Relaxed structures: I4/mmm MoSi2(101) on I-42d SiO2(101)

6 cells of MoSi2(101) on 4 of SiO2(101), with [10-1] along [10-1]; the film is strained by +4.0% and +1.8% in the plane and −1.1% along its normal. The learned potential PET-MAD placed the film on the substrate, for up to three pairs of terminations. DFT then relaxed up to 6 Å on each side of the interface, with the rest of the substrate held and the rest of the film rigid, and the same atoms of each slab alone.

The interface (24 Mo, 80 O and 88 Si atoms), relaxed in r2SCAN+rVV10:
192
Lattice="0 8.7825 0 -9.7713 0 0 0 0 44.8" pbc="T T F"
O -6.796 2.514 6.601
O -1.91 2.514 6.601
Si -7.369 2.222 7.993
Si -2.483 2.222 7.993
O -8.608 1.141 8.17
O -3.722 1.141 8.17
O -6.225 5.538 8.202
O -1.339 5.538 8.202
Si -5.154 6.591 8.655
Si -0.268 6.591 8.655
O -5.521 8.094 8.691
O -0.635 8.094 8.691
O -8.03 3.575 8.778
O -3.144 3.575 8.778
O -8.594 6.148 9.028
O -3.708 6.148 9.028
Si -4.936 0.843 9.149
Si -0.05 0.843 9.149
O -6.236 1.757 9.139
O -1.35 1.757 9.139
Si -7.444 4.968 9.168
Si -2.558 4.968 9.168
O -6.816 5.136 10.647
O -1.931 5.136 10.647
O -9.269 0.658 10.661
O -4.383 0.658 10.661
Si -4.886 0.629 12.194
Si 0 0.629 12.194
Si -7.329 5.02 12.194
Si -2.443 5.02 12.194
O -8.55 3.969 12.264
O -3.664 3.969 12.264
O -6.107 8.36 12.264
O -1.221 8.36 12.264
O -5.413 2.066 12.702
O -0.527 2.066 12.702
O -7.856 6.458 12.702
O -2.97 6.458 12.702
O -8.55 0.164 13.14
O -3.664 0.164 13.14
O -6.107 4.555 13.14
O -1.221 4.555 13.14
Si -4.886 3.504 13.209
Si 0 3.504 13.209
Si -7.329 7.895 13.209
Si -2.443 7.895 13.209
O -9.244 3.425 14.732
O -4.359 3.425 14.732
O -6.801 7.816 14.732
O -1.916 7.816 14.732
O -6.107 2.295 16.324
O -1.221 2.295 16.324
Si -4.886 3.347 16.254
Si 0 3.347 16.254
O -8.55 6.687 16.324
O -3.664 6.687 16.324
Si -7.329 7.738 16.254
Si -2.443 7.738 16.254
O -7.856 0.393 16.762
O -2.97 0.393 16.762
O -5.413 4.784 16.762
O -0.527 4.784 16.762
O -8.55 2.882 17.2
O -3.664 2.882 17.2
O -6.107 7.273 17.2
O -1.221 7.273 17.2
Si -7.329 1.831 17.269
Si -2.443 1.831 17.269
Si -4.886 6.222 17.269
Si 0 6.222 17.269
O -6.801 1.752 18.792
O -1.916 1.752 18.792
O -9.244 6.143 18.792
O -4.359 6.143 18.792
Si -7.329 1.673 20.314
Si -2.443 1.673 20.314
Si -4.886 6.065 20.314
Si 0 6.065 20.314
O -8.55 0.622 20.384
O -3.664 0.622 20.384
O -6.107 5.013 20.384
O -1.221 5.013 20.384
O -7.856 3.111 20.822
O -2.97 3.111 20.822
O -5.413 7.502 20.822
O -0.527 7.502 20.822
Si -0.002 0.157 21.335
O -6.099 1.21 21.257
O -1.219 1.214 21.255
Si -7.323 4.546 21.335
Si -2.448 4.561 21.294
O -8.546 5.596 21.258
O -3.67 5.602 21.253
Si -4.886 0.145 21.374
O -6.764 4.441 22.842
O -1.819 4.605 22.764
O -9.281 0.08 22.862
O -4.482 8.75 22.936
O -3.722 3.557 24.125
Si -2.466 4.564 24.227
Si -9.653 0.075 24.432
Si -7.238 4.479 24.385
Si -4.758 0.01 24.548
O -8.498 3.475 24.536
O -7.724 5.969 24.751
O -2.949 5.998 24.772
O -0.972 7.717 24.75
O -5.217 1.522 24.908
O -0.455 1.53 24.868
O -5.887 7.754 25.054
O -1.285 4.033 25.164
Si -4.715 3.004 25.274
Si -0.056 3.028 25.312
O -6.006 3.989 25.324
O -8.312 8.543 25.258
O -3.382 8.476 25.347
Si -7.345 7.287 25.648
Si -2.303 7.271 25.578
O -3.791 3.006 26.634
O -9.591 3.095 26.921
Si -8.023 6.448 27.831
Si -1.776 6.426 27.814
Si -3.491 1.984 27.948
Si -4.999 6.464 27.946
Si -6.577 2.003 28.003
Si -0.009 1.944 28.116
Mo -1.72 0.248 28.797
Mo -6.55 4.609 28.846
Mo -3.369 4.638 28.823
Mo -0.04 4.628 28.759
Mo -8.176 0.227 28.859
Mo -4.989 0.199 28.854
Si -0.06 7.153 29.61
Si -1.741 2.815 29.654
Si -6.588 7.145 29.747
Si -3.326 7.157 29.686
Si -8.185 2.81 29.758
Si -4.955 2.787 29.753
Si -1.686 5.281 30.632
Si -6.581 0.884 30.704
Si -3.333 0.877 30.675
Si -0.074 0.873 30.688
Si -8.216 5.279 30.654
Si -4.952 5.286 30.685
Mo -1.696 7.815 31.65
Mo -6.587 3.413 31.707
Mo -3.316 3.423 31.679
Mo -0.076 3.435 31.676
Mo -8.218 7.806 31.681
Mo -4.951 7.806 31.705
Si -8.219 1.56 32.648
Si -4.948 1.557 32.646
Si -1.7 1.569 32.639
Si -6.59 5.948 32.646
Si -3.318 5.953 32.636
Si -0.073 5.957 32.625
Si -8.212 4.041 33.608
Si -4.955 4.041 33.608
Si -1.698 4.041 33.608
Si -6.583 8.432 33.608
Si -3.326 8.432 33.608
Si -0.069 8.432 33.608
Mo -6.584 2.187 34.565
Mo -3.327 2.187 34.565
Mo -0.07 2.187 34.565
Mo -8.213 6.579 34.565
Mo -4.956 6.579 34.565
Mo -1.699 6.579 34.565
Si -8.212 0.339 35.589
Si -4.955 0.339 35.589
Si -1.698 0.339 35.589
Si -6.584 4.73 35.589
Si -3.326 4.73 35.589
Si -0.069 4.73 35.589
Si -8.211 2.801 36.533
Si -4.954 2.801 36.533
Si -1.697 2.801 36.533
Si -6.583 7.192 36.533
Si -3.326 7.192 36.533
Si -0.069 7.192 36.533
Mo -6.582 0.996 37.435
Mo -3.325 0.996 37.435
Mo -0.068 0.996 37.435
Mo -8.211 5.387 37.435
Mo -4.954 5.387 37.435
Mo -1.697 5.387 37.435
Si -6.583 3.555 38.239
Si -3.326 3.555 38.239
Si -0.069 3.555 38.239
Si -8.211 7.946 38.239
Si -4.954 7.946 38.239
Si -1.697 7.946 38.239

The strained slab of I4/mmm MoSi2(101) alone (24 Mo and 48 Si atoms), relaxed in r2SCAN+rVV10:
72
Lattice="0 8.7825 0 -9.7713 0 0 0 0 24" pbc="T T F"
Si -6.606 1.973 6.845
Si -3.349 1.973 6.845
Si -0.092 1.973 6.845
Si -8.235 6.364 6.845
Si -4.978 6.364 6.845
Si -1.721 6.364 6.845
Mo -8.235 0.17 7.698
Mo -4.978 0.17 7.698
Mo -1.72 0.17 7.698
Mo -6.606 4.561 7.698
Mo -3.349 4.561 7.698
Mo -0.092 4.561 7.698
Si -8.235 2.747 8.582
Si -4.978 2.747 8.582
Si -1.72 2.747 8.582
Si -6.606 7.138 8.582
Si -3.349 7.138 8.582
Si -0.092 7.138 8.582
Si -6.606 0.83 9.537
Si -3.349 0.83 9.537
Si -0.092 0.83 9.537
Si -8.235 5.221 9.537
Si -4.978 5.221 9.537
Si -1.72 5.221 9.537
Mo -6.606 3.356 10.564
Mo -3.349 3.356 10.564
Mo -0.092 3.356 10.564
Mo -8.235 7.747 10.564
Mo -4.978 7.747 10.564
Mo -1.72 7.747 10.564
Si -8.235 1.501 11.508
Si -4.978 1.501 11.508
Si -1.72 1.501 11.508
Si -6.606 5.892 11.508
Si -3.349 5.892 11.508
Si -0.092 5.892 11.508
Si -8.235 3.982 12.479
Si -4.977 3.982 12.479
Si -1.72 3.982 12.479
Si -6.606 8.373 12.479
Si -3.349 8.373 12.479
Si -0.092 8.373 12.479
Mo -6.607 2.128 13.437
Mo -3.349 2.128 13.437
Mo -0.092 2.128 13.437
Mo -8.235 6.519 13.437
Mo -4.978 6.519 13.437
Mo -1.721 6.519 13.437
Si -8.235 0.28 14.46
Si -4.978 0.28 14.46
Si -1.72 0.28 14.46
Si -6.606 4.671 14.46
Si -3.349 4.671 14.46
Si -0.092 4.671 14.46
Si -8.234 2.741 15.405
Si -4.977 2.741 15.405
Si -1.72 2.741 15.405
Si -6.605 7.133 15.405
Si -3.348 7.133 15.405
Si -0.091 7.133 15.405
Mo -6.605 0.936 16.307
Mo -3.348 0.936 16.307
Mo -0.09 0.936 16.307
Mo -8.233 5.327 16.307
Mo -4.976 5.327 16.307
Mo -1.719 5.327 16.307
Si -6.605 3.496 17.111
Si -3.348 3.496 17.111
Si -0.091 3.496 17.111
Si -8.234 7.887 17.111
Si -4.977 7.887 17.111
Si -1.72 7.887 17.111

The interface (24 Mo, 80 O and 88 Si atoms), relaxed in r2SCAN+rVV10:
192
Lattice="0 8.7825 0 -9.7713 0 0 0 0 46.08" pbc="T T F"
O -6.301 1.858 6.995
O -1.416 1.858 6.995
O -8.237 0.347 8.308
O -3.351 0.347 8.308
Si -6.86 1.29 8.29
Si -1.975 1.29 8.29
O -5.907 0.23 9.187
O -1.021 0.23 9.187
Si -9.273 8.667 9.379
Si -4.388 8.667 9.379
O -7.193 2.36 9.551
O -2.308 2.36 9.551
O -9.215 7.126 9.892
O -4.329 7.126 9.892
O -8.851 0.889 10.986
O -3.965 0.889 10.986
Si -7.548 2.092 11.058
Si -2.662 2.092 11.058
O -6.272 5.453 11.068
O -1.387 5.453 11.068
Si -5.048 6.504 11.221
Si -0.163 6.504 11.221
O -7.99 3.452 11.79
O -3.104 3.452 11.79
O -6.383 1.499 12.01
O -1.498 1.499 12.01
O -5.637 7.805 12.003
O -0.752 7.805 12.003
Si -7.429 4.955 12.109
Si -2.543 4.955 12.109
O -8.734 5.882 12.08
O -3.848 5.882 12.08
Si -5.133 0.527 12.194
Si -0.247 0.527 12.194
O -9.244 0.708 13.589
O -4.359 0.708 13.589
O -6.801 5.099 13.589
O -1.916 5.099 13.589
Si -4.886 0.629 15.112
Si 0 0.629 15.112
Si -7.329 5.02 15.112
Si -2.443 5.02 15.112
O -8.55 3.969 15.181
O -3.664 3.969 15.181
O -6.107 8.36 15.181
O -1.221 8.36 15.181
O -5.413 2.066 15.619
O -0.527 2.066 15.619
O -7.856 6.458 15.619
O -2.97 6.458 15.619
O -8.55 0.164 16.057
O -3.664 0.164 16.057
Si -4.886 3.504 16.127
Si 0 3.504 16.127
O -6.107 4.555 16.057
O -1.221 4.555 16.057
Si -7.329 7.895 16.127
Si -2.443 7.895 16.127
O -9.244 3.425 17.649
O -4.359 3.425 17.649
O -6.801 7.816 17.649
O -1.916 7.816 17.649
O -6.107 2.295 19.241
O -1.221 2.295 19.241
Si -4.886 3.347 19.172
Si 0 3.347 19.172
O -8.55 6.687 19.241
O -3.664 6.687 19.241
Si -7.329 7.738 19.172
Si -2.443 7.738 19.172
O -7.856 0.393 19.679
O -2.97 0.393 19.679
O -5.413 4.784 19.679
O -0.527 4.784 19.679
O -8.55 2.882 20.117
O -3.664 2.882 20.117
O -6.107 7.273 20.117
O -1.221 7.273 20.117
Si -7.329 1.831 20.187
Si -2.443 1.831 20.187
Si -4.886 6.222 20.187
Si 0 6.222 20.187
O -6.801 1.752 21.709
O -1.916 1.752 21.709
O -9.244 6.143 21.709
O -4.359 6.143 21.709
O -8.669 0.731 23.096
Si -7.363 1.682 23.215
Si -2.516 1.731 23.233
Si -9.626 6.048 23.273
Si -4.75 6.054 23.27
O -3.805 0.769 23.382
O -5.851 4.895 23.474
O -1.003 4.938 23.461
O -7.76 3.157 23.729
O -5.39 7.47 23.673
O -2.882 3.194 23.813
O -0.417 7.466 23.798
Si -0.023 0.203 24.12
O -1.321 1.135 24.11
O -8.306 5.683 24.116
O -3.434 5.734 24.146
O -6.266 1.079 24.223
Si -4.974 0.111 24.305
Si -7.179 4.546 24.315
Si -2.299 4.601 24.37
O -9.217 0.394 25.613
O -4.537 8.595 25.826
O -6.8 4.536 25.907
O -1.843 4.566 25.918
O -8.645 2.937 26.342
Si -9.502 1.584 26.651
O -1.252 1.944 26.966
O -5.385 1.84 27.146
Si -7.558 3.848 27.18
Si -4.662 0.342 27.374
Si -1.87 4.89 27.526
O -3.539 5.327 27.729
O -3.055 0.668 27.784
O -8.782 1.031 28.002
Si -2.211 2.052 28.37
Si -0.776 6.72 28.586
Si -5.569 2.352 28.724
Si -3.921 6.533 28.863
Si -7.245 6.579 28.925
Si -8.861 2.202 29.228
Mo -7.257 4.024 29.577
Mo -5.556 8.272 29.629
Mo -3.917 3.969 29.702
Mo -0.799 3.959 29.676
Mo -8.899 8.361 29.704
Mo -2.416 8.351 29.726
Si -9.01 5.816 30.544
Si -7.11 1.343 30.584
Si -0.897 1.412 30.566
Si -3.964 1.451 30.553
Si -5.542 5.769 30.582
Si -2.305 5.853 30.614
Si -5.588 3.32 31.538
Si -2.365 3.315 31.553
Si -8.871 3.357 31.609
Si -7.28 7.67 31.552
Si -3.985 7.698 31.569
Si -0.732 7.711 31.561
Mo -5.617 0.763 32.53
Mo -7.236 5.149 32.534
Mo -8.87 0.758 32.56
Mo -2.353 0.772 32.572
Mo -3.989 5.162 32.567
Mo -0.726 5.16 32.567
Si -7.239 2.621 33.511
Si -3.985 2.624 33.519
Si -0.733 2.618 33.517
Si -8.878 7.017 33.521
Si -5.613 7.013 33.519
Si -2.359 7.017 33.53
Si -7.243 0.144 34.485
Si -3.986 0.144 34.485
Si -0.728 0.144 34.485
Si -8.871 4.536 34.485
Si -5.614 4.536 34.485
Si -2.357 4.536 34.485
Mo -8.872 1.998 35.443
Mo -5.615 1.998 35.443
Mo -2.358 1.998 35.443
Mo -7.243 6.39 35.443
Mo -3.986 6.39 35.443
Mo -0.729 6.39 35.443
Si -7.243 3.846 36.466
Si -3.986 3.846 36.466
Si -0.729 3.846 36.466
Si -8.871 8.238 36.466
Si -5.614 8.238 36.466
Si -2.357 8.238 36.466
Si -7.242 1.385 37.411
Si -3.985 1.385 37.411
Si -0.728 1.385 37.411
Si -8.87 5.776 37.411
Si -5.613 5.776 37.411
Si -2.356 5.776 37.411
Mo -8.87 3.19 38.313
Mo -5.613 3.19 38.313
Mo -2.356 3.19 38.313
Mo -7.241 7.581 38.313
Mo -3.984 7.581 38.313
Mo -0.727 7.581 38.313
Si -8.87 0.63 39.117
Si -5.613 0.63 39.117
Si -2.356 0.63 39.117
Si -7.242 5.022 39.117
Si -3.985 5.022 39.117
Si -0.728 5.022 39.117
